Relaxed structures from a DFT study of F2 adsorbed on amorphous InGaZnO4 with 6.9 OH per nm²

They can include metastable forms and reference structures, such as a clean host or a free molecule. Learned potentials proposed many of the starting structures, and made any amorphous part.

A slab (F2Ga12H14In12O55Zn12), relaxed in r2SCAN+rVV10 with the first 49 atoms held:
107
Lattice="10.829 0 0 0.3179 10.7511 0 0 0 29" pbc="T T F"
H 6.159 1.301 5.038
H 9.985 6.903 5
O 6.706 1.677 5.732
H 1.831 8.44 5.737
O 10.09 6.826 5.95
H 6.772 5.285 6.134
O 8.868 9.608 6.05
O 2.513 8.651 6.381
H 3.297 10.146 6.561
Zn 3.717 7.121 6.902
Zn 6.086 3.032 7.03
O 6.423 4.947 6.963
O 2.601 5.678 7.016
In 7.698 0.346 7.124
Zn 0.766 6.134 7.088
Ga 9.493 8.29 7.071
O 3.888 10.652 7.162
O 5.386 7.717 7.442
O 4.489 2.702 8.114
O 0.259 7.92 8.051
O 1.716 3.176 8.243
Zn 1.709 9.127 8.236
Ga 4.83 9.322 8.173
O 7.258 2.042 8.269
In 2.622 1.39 8.402
H 9.552 5.044 8.396
O 10.501 5.272 8.447
O 8.415 7.617 8.45
O 6.345 10.305 8.376
In 3.377 4.463 8.578
In 6.727 6.307 8.645
O 9.246 10.389 8.787
O 0.994 0.127 8.881
O 3.435 8.629 9.243
In 5.629 1.426 9.6
O 8.09 4.944 9.619
O 4.987 5.459 9.582
Ga 10.218 0.599 9.681
O 9.913 2.411 9.734
Zn 8.079 2.971 9.749
In 10.23 7.105 9.838
In 7.68 9.351 9.783
In 0.573 3.853 9.89
O 3.678 0.929 10.12
O 2.184 5.177 10.183
Zn 4.381 7.154 10.381
O 6.287 7.765 10.385
O 6.467 2.804 10.964
Zn 2.419 8.977 10.968
O 0.628 8.435 10.908
O 6.624 0.111 10.976
O 1.524 2.307 11.093
O 10.384 5.437 11.182
O 8.865 8.282 11.22
Zn 5.679 4.581 11.281
O 9.993 0.285 11.496
Ga 8.757 4.879 11.818
Ga 2.955 1.216 11.857
O 3.326 7.372 11.944
Ga 10.264 9.272 12.049
O 7.125 5.668 12.073
Ga 7.226 7.502 12.082
O 8.756 3.058 12.262
In 2.328 5.436 12.274
In 10.66 2.146 12.389
O 3.026 10.12 12.356
In 6.685 1.347 12.587
O 4.234 4.557 12.627
O 4.494 1.646 12.855
O 5.931 8.361 13.069
Zn 4.111 8.674 13.325
O 1.64 1.359 13.359
O 0.939 4.035 13.386
O 8.285 7.878 13.704
Ga 4.742 3.235 13.78
O 1.266 6.554 13.777
O 10.801 9.601 13.776
O 9.083 5.08 13.868
O 7.457 0.004 14.03
O 6.583 2.914 14.048
Zn 1.858 10.333 14.089
H 1.76 7.273 14.238
Ga 8.397 3.352 14.342
O 9.867 2.055 14.421
Ga 10.868 5.353 14.544
Ga 6.886 9.188 14.463
Zn 9.215 0.288 14.723
O 2.629 8.625 14.694
In 1.331 2.601 15.026
Ga 8.22 6.531 14.999
O 5.137 9.757 15.039
H 5.023 10.715 15.03
O 3.49 3.159 15.205
Zn 10.292 8.405 15.185
F 6.719 5.649 15.34
H 3.088 8.767 15.531
O 9.97 6.658 15.68
O 1.42 0.628 15.844
H 3.733 3.685 15.975
O 7.462 8.236 16.024
F 8.587 3.656 16.136
O 0.485 4.215 16.065
O 10.054 10.002 16.307
H 0.66 0.311 16.361
H 10.442 3.994 16.452
H 6.771 8.086 16.677
H 9.37 9.867 16.971

A slab (F2Ga12H14In12O55Zn12), relaxed in r2SCAN+rVV10 with the first 49 atoms held:
107
Lattice="10.829 0 0 0.3179 10.7511 0 0 0 29" pbc="T T F"
H 6.159 1.301 5.038
H 9.985 6.903 5
O 6.706 1.677 5.732
H 1.831 8.44 5.737
O 10.09 6.826 5.95
H 6.772 5.285 6.134
O 8.868 9.608 6.05
O 2.513 8.651 6.381
H 3.297 10.146 6.561
Zn 3.717 7.121 6.902
Zn 6.086 3.032 7.03
O 6.423 4.947 6.963
O 2.601 5.678 7.016
In 7.698 0.346 7.124
Zn 0.766 6.134 7.088
Ga 9.493 8.29 7.071
O 3.888 10.652 7.162
O 5.386 7.717 7.442
O 4.489 2.702 8.114
O 0.259 7.92 8.051
O 1.716 3.176 8.243
Zn 1.709 9.127 8.236
Ga 4.83 9.322 8.173
O 7.258 2.042 8.269
In 2.622 1.39 8.402
H 9.552 5.044 8.396
O 10.501 5.272 8.447
O 8.415 7.617 8.45
O 6.345 10.305 8.376
In 3.377 4.463 8.578
In 6.727 6.307 8.645
O 9.246 10.389 8.787
O 0.994 0.127 8.881
O 3.435 8.629 9.243
In 5.629 1.426 9.6
O 8.09 4.944 9.619
O 4.987 5.459 9.582
Ga 10.218 0.599 9.681
O 9.913 2.411 9.734
Zn 8.079 2.971 9.749
In 10.23 7.105 9.838
In 7.68 9.351 9.783
In 0.573 3.853 9.89
O 3.678 0.929 10.12
O 2.184 5.177 10.183
Zn 4.381 7.154 10.381
O 6.287 7.765 10.385
O 6.467 2.804 10.964
Zn 2.419 8.977 10.968
O 0.571 8.537 10.836
O 6.588 0.077 10.997
O 1.536 2.36 11.125
O 10.401 5.499 11.157
Zn 5.672 4.57 11.283
Ga 8.695 4.955 11.436
O 9.974 0.328 11.532
O 8.79 8.317 11.462
Ga 2.904 1.212 11.882
O 3.291 7.316 11.911
Ga 7.147 7.506 12.03
Ga 10.335 9.322 12.107
O 8.915 3.287 12.2
O 7.2 5.699 12.212
In 2.267 5.425 12.274
O 3.068 10.1 12.351
In 10.762 2.166 12.464
In 6.544 1.304 12.608
O 4.26 4.63 12.62
O 4.451 1.682 12.917
Zn 4.151 8.599 13.078
O 6.064 8.464 13.15
O 0.833 6.739 13.361
O 1.659 1.345 13.46
O 1.068 4.11 13.566
H 1.404 7.446 13.688
Ga 4.731 3.304 13.781
O 10.896 9.631 13.855
O 6.611 2.972 14.002
Ga 8.424 3.397 14.018
O 7.395 0.072 14.146
Zn 2.014 10.303 14.241
O 9.73 2.105 14.408
O 9.162 4.963 14.526
Ga 7.069 9.179 14.489
O 8.434 8.012 14.663
Zn 9.252 0.325 14.755
Ga 0.508 5.453 14.839
O 3.357 8.818 14.889
In 1.586 2.594 15.103
H 2.997 7.974 15.214
O 3.603 3.453 15.268
F 2.351 5.92 15.341
Zn 10.36 8.48 15.319
H 3.374 4.404 15.384
F 6.186 5.923 15.528
Ga 8.649 6.376 15.504
H 4.813 8.915 15.643
O 1.563 0.667 15.989
O 10.425 6.718 15.988
O 5.788 8.94 15.958
O 0.592 4.037 16.256
H 5.992 8.077 16.371
O 10.064 10.12 16.384
H 0.817 0.434 16.558
O 7.113 6.311 16.601
H 1.085 4.404 16.997
H 9.455 10.084 17.126

A slab (F2Ga12H14In12O55Zn12), relaxed in r2SCAN+rVV10 with the first 49 atoms held:
107
Lattice="10.829 0 0 0.3179 10.7511 0 0 0 29" pbc="T T F"
H 6.159 1.301 5.038
H 9.985 6.903 5
O 6.706 1.677 5.732
H 1.831 8.44 5.737
O 10.09 6.826 5.95
H 6.772 5.285 6.134
O 8.868 9.608 6.05
O 2.513 8.651 6.381
H 3.297 10.146 6.561
Zn 3.717 7.121 6.902
Zn 6.086 3.032 7.03
O 6.423 4.947 6.963
O 2.601 5.678 7.016
In 7.698 0.346 7.124
Zn 0.766 6.134 7.088
Ga 9.493 8.29 7.071
O 3.888 10.652 7.162
O 5.386 7.717 7.442
O 4.489 2.702 8.114
O 0.259 7.92 8.051
O 1.716 3.176 8.243
Zn 1.709 9.127 8.236
Ga 4.83 9.322 8.173
O 7.258 2.042 8.269
In 2.622 1.39 8.402
H 9.552 5.044 8.396
O 10.501 5.272 8.447
O 8.415 7.617 8.45
O 6.345 10.305 8.376
In 3.377 4.463 8.578
In 6.727 6.307 8.645
O 9.246 10.389 8.787
O 0.994 0.127 8.881
O 3.435 8.629 9.243
In 5.629 1.426 9.6
O 8.09 4.944 9.619
O 4.987 5.459 9.582
Ga 10.218 0.599 9.681
O 9.913 2.411 9.734
Zn 8.079 2.971 9.749
In 10.23 7.105 9.838
In 7.68 9.351 9.783
In 0.573 3.853 9.89
O 3.678 0.929 10.12
O 2.184 5.177 10.183
Zn 4.381 7.154 10.381
O 6.287 7.765 10.385
O 6.467 2.804 10.964
Zn 2.419 8.977 10.968
O 0.566 8.514 10.861
O 6.537 0.052 10.97
O 1.552 2.471 11.217
Zn 5.665 4.546 11.247
O 10.416 5.541 11.216
Ga 8.693 4.971 11.428
O 8.781 8.315 11.431
O 9.986 0.322 11.513
Ga 2.912 1.26 11.894
O 3.301 7.324 11.907
Ga 7.149 7.54 12.082
Ga 10.296 9.32 12.099
O 8.981 3.331 12.231
O 7.194 5.705 12.193
In 2.292 5.376 12.271
O 3.021 10.165 12.292
In 10.736 2.1 12.471
O 4.252 4.621 12.607
In 6.389 1.116 12.661
O 4.401 1.789 12.942
Zn 4.141 8.743 13.041
O 5.986 8.436 13.176
O 1.613 1.341 13.493
O 1.467 7.035 13.558
O 0.983 4.219 13.728
Ga 4.9 3.431 13.859
O 10.741 9.536 13.863
O 6.636 2.713 14.034
Ga 8.386 3.179 13.991
H 5.492 5.829 14.025
H 2.168 7.607 14.018
O 7.731 10.594 14.002
Zn 1.789 10.287 14.234
O 9.702 1.955 14.408
O 8.174 7.569 14.393
Ga 6.999 9.045 14.625
O 5.871 5.277 14.724
O 0.597 6.836 14.692
O 2.99 8.759 14.658
Zn 9.186 0.166 14.785
O 8.867 4.75 14.79
Ga 10.716 5.129 15.037
In 1.674 2.605 15.099
Ga 7.545 6.005 15.201
Zn 9.97 8.104 15.199
O 3.698 3.306 15.319
H 3.452 8.74 15.505
H 3.829 4.038 15.934
O 1.464 0.7 15.976
O 6.078 9.034 16.165
O 9.587 9.675 16.286
O 0.699 4.021 16.355
F 9.956 6.371 16.37
H 6.277 8.216 16.648
H 1.131 0.488 16.851
F 7.188 6.443 16.887
H 8.864 9.616 16.919
H 0.184 3.838 17.146

A slab (F2Ga12H14In12O55Zn12, net moment 2 μB), relaxed in r2SCAN+rVV10 with the first 49 atoms held:
107
Lattice="10.829 0 0 0.3179 10.7511 0 0 0 29" pbc="T T F"
H 6.159 1.301 5.038
H 9.985 6.903 5
O 6.706 1.677 5.732
H 1.831 8.44 5.737
O 10.09 6.826 5.95
H 6.772 5.285 6.134
O 8.868 9.608 6.05
O 2.513 8.651 6.381
H 3.297 10.146 6.561
Zn 3.717 7.121 6.902
Zn 6.086 3.032 7.03
O 6.423 4.947 6.963
O 2.601 5.678 7.016
In 7.698 0.346 7.124
Zn 0.766 6.134 7.088
Ga 9.493 8.29 7.071
O 3.888 10.652 7.162
O 5.386 7.717 7.442
O 4.489 2.702 8.114
O 0.259 7.92 8.051
O 1.716 3.176 8.243
Zn 1.709 9.127 8.236
Ga 4.83 9.322 8.173
O 7.258 2.042 8.269
In 2.622 1.39 8.402
H 9.552 5.044 8.396
O 10.501 5.272 8.447
O 8.415 7.617 8.45
O 6.345 10.305 8.376
In 3.377 4.463 8.578
In 6.727 6.307 8.645
O 9.246 10.389 8.787
O 0.994 0.127 8.881
O 3.435 8.629 9.243
In 5.629 1.426 9.6
O 8.09 4.944 9.619
O 4.987 5.459 9.582
Ga 10.218 0.599 9.681
O 9.913 2.411 9.734
Zn 8.079 2.971 9.749
In 10.23 7.105 9.838
In 7.68 9.351 9.783
In 0.573 3.853 9.89
O 3.678 0.929 10.12
O 2.184 5.177 10.183
Zn 4.381 7.154 10.381
O 6.287 7.765 10.385
O 6.467 2.804 10.964
Zn 2.419 8.977 10.968
O 0.627 8.429 10.899
O 6.631 0.114 10.966
O 1.563 2.324 11.155
O 10.416 5.432 11.197
O 8.876 8.299 11.2
Zn 5.681 4.552 11.273
O 10.006 0.27 11.497
O 7.317 5.636 11.796
Ga 3.024 1.175 11.867
O 3.282 7.314 11.897
Ga 8.955 4.85 12.109
Ga 7.286 7.509 12.093
Ga 10.281 9.254 12.063
O 8.793 3.018 12.328
In 2.356 5.41 12.291
O 3.091 10.092 12.349
In 10.669 2.089 12.421
In 6.735 1.332 12.588
O 4.307 4.575 12.666
O 4.542 1.645 12.857
O 5.99 8.337 13.11
Zn 4.138 8.53 13.214
O 1.67 1.337 13.326
O 0.968 4.035 13.434
O 8.405 7.763 13.663
Ga 4.794 3.215 13.796
O 10.915 9.566 13.765
O 1.425 6.506 13.922
O 9.155 5 14.006
O 7.895 10.693 13.965
O 6.634 2.874 14.092
Zn 2.003 10.277 14.079
H 1.946 7.214 14.369
O 9.935 2.001 14.48
Ga 8.442 3.258 14.475
Ga 6.946 9.172 14.481
Zn 9.301 0.21 14.738
Ga 10.985 5.326 14.665
O 2.835 8.617 14.733
In 1.391 2.564 15.032
Ga 8.317 6.562 15.071
O 3.535 3.146 15.213
Zn 10.476 8.357 15.183
O 5.359 9.747 15.306
F 6.841 5.61 15.363
H 3.435 8.86 15.458
H 5.33 10.694 15.467
O 10.082 6.638 15.735
O 1.555 0.594 15.809
H 3.749 3.71 15.964
O 7.635 8.211 16.02
O 0.563 4.145 16.145
H 0.79 0.254 16.306
F 8.635 3.531 16.259
O 10.231 9.96 16.309
H 10.525 3.914 16.536
H 6.95 8.116 16.692
H 9.584 9.812 17.006

A slab (Ga12H14In12O55Zn12), relaxed in r2SCAN+rVV10 with the first 49 atoms held:
105
Lattice="10.829 0 0 0.3179 10.7511 0 0 0 29" pbc="T T F"
H 6.159 1.301 5.038
H 9.985 6.903 5
O 6.706 1.677 5.732
H 1.831 8.44 5.737
O 10.09 6.826 5.95
H 6.772 5.285 6.134
O 8.868 9.608 6.05
O 2.513 8.651 6.381
H 3.297 10.146 6.561
Zn 3.717 7.121 6.902
Zn 6.086 3.032 7.03
O 6.423 4.947 6.963
O 2.601 5.678 7.016
In 7.698 0.346 7.124
Zn 0.766 6.134 7.088
Ga 9.493 8.29 7.071
O 3.888 10.652 7.162
O 5.386 7.717 7.442
O 4.489 2.702 8.114
O 0.259 7.92 8.051
O 1.716 3.176 8.243
Zn 1.709 9.127 8.236
Ga 4.83 9.322 8.173
O 7.258 2.042 8.269
In 2.622 1.39 8.402
H 9.552 5.044 8.396
O 10.501 5.272 8.447
O 8.415 7.617 8.45
O 6.345 10.305 8.376
In 3.377 4.463 8.578
In 6.727 6.307 8.645
O 9.246 10.389 8.787
O 0.994 0.127 8.881
O 3.435 8.629 9.243
In 5.629 1.426 9.6
O 8.09 4.944 9.619
O 4.987 5.459 9.582
Ga 10.218 0.599 9.681
O 9.913 2.411 9.734
Zn 8.079 2.971 9.749
In 10.23 7.105 9.838
In 7.68 9.351 9.783
In 0.573 3.853 9.89
O 3.678 0.929 10.12
O 2.184 5.177 10.183
Zn 4.381 7.154 10.381
O 6.287 7.765 10.385
O 6.467 2.804 10.964
Zn 2.419 8.977 10.968
O 0.576 8.504 10.869
O 6.535 0.056 10.981
O 1.535 2.41 11.182
Zn 5.687 4.553 11.236
O 10.421 5.554 11.23
Ga 8.695 4.979 11.424
O 8.781 8.306 11.425
O 9.95 0.322 11.505
Ga 2.927 1.262 11.89
O 3.252 7.316 11.917
Ga 7.15 7.518 12.098
Ga 10.28 9.325 12.064
In 2.356 5.394 12.246
O 7.184 5.686 12.177
O 9.014 3.365 12.268
O 3.036 10.152 12.312
In 10.725 2.076 12.455
O 4.291 4.652 12.601
In 6.367 1.136 12.667
O 4.381 1.842 12.986
Zn 4.103 8.688 13.075
O 5.954 8.425 13.152
O 1.578 1.309 13.479
O 1.164 4.16 13.588
O 10.774 9.534 13.823
Ga 4.992 3.541 13.894
O 1.45 6.958 13.938
O 6.674 2.715 14.048
Ga 8.402 3.23 14.028
O 7.722 10.599 14.012
H 5.574 5.889 14.147
Zn 1.841 10.255 14.205
O 9.709 1.968 14.419
H 2.112 7.57 14.422
O 8.138 7.569 14.368
Ga 6.966 9.041 14.587
Zn 9.174 0.188 14.791
Ga 10.812 4.892 14.777
O 5.882 5.23 14.789
O 3.025 8.739 14.751
O 8.984 4.785 14.853
O 0.456 6.702 14.993
Zn 9.907 8.149 14.951
In 1.897 2.536 15.056
O 3.814 3.333 15.387
H 3.61 8.853 15.514
Ga 7.568 6.041 15.581
O 1.607 0.673 15.98
H 3.889 4.108 15.957
O 5.912 9.108 16.065
O 0.703 3.892 16.24
O 9.606 9.61 16.231
H 6.049 8.314 16.595
H 1.924 0.414 16.849
H 10.85 3.44 16.751
H 8.886 9.546 16.866
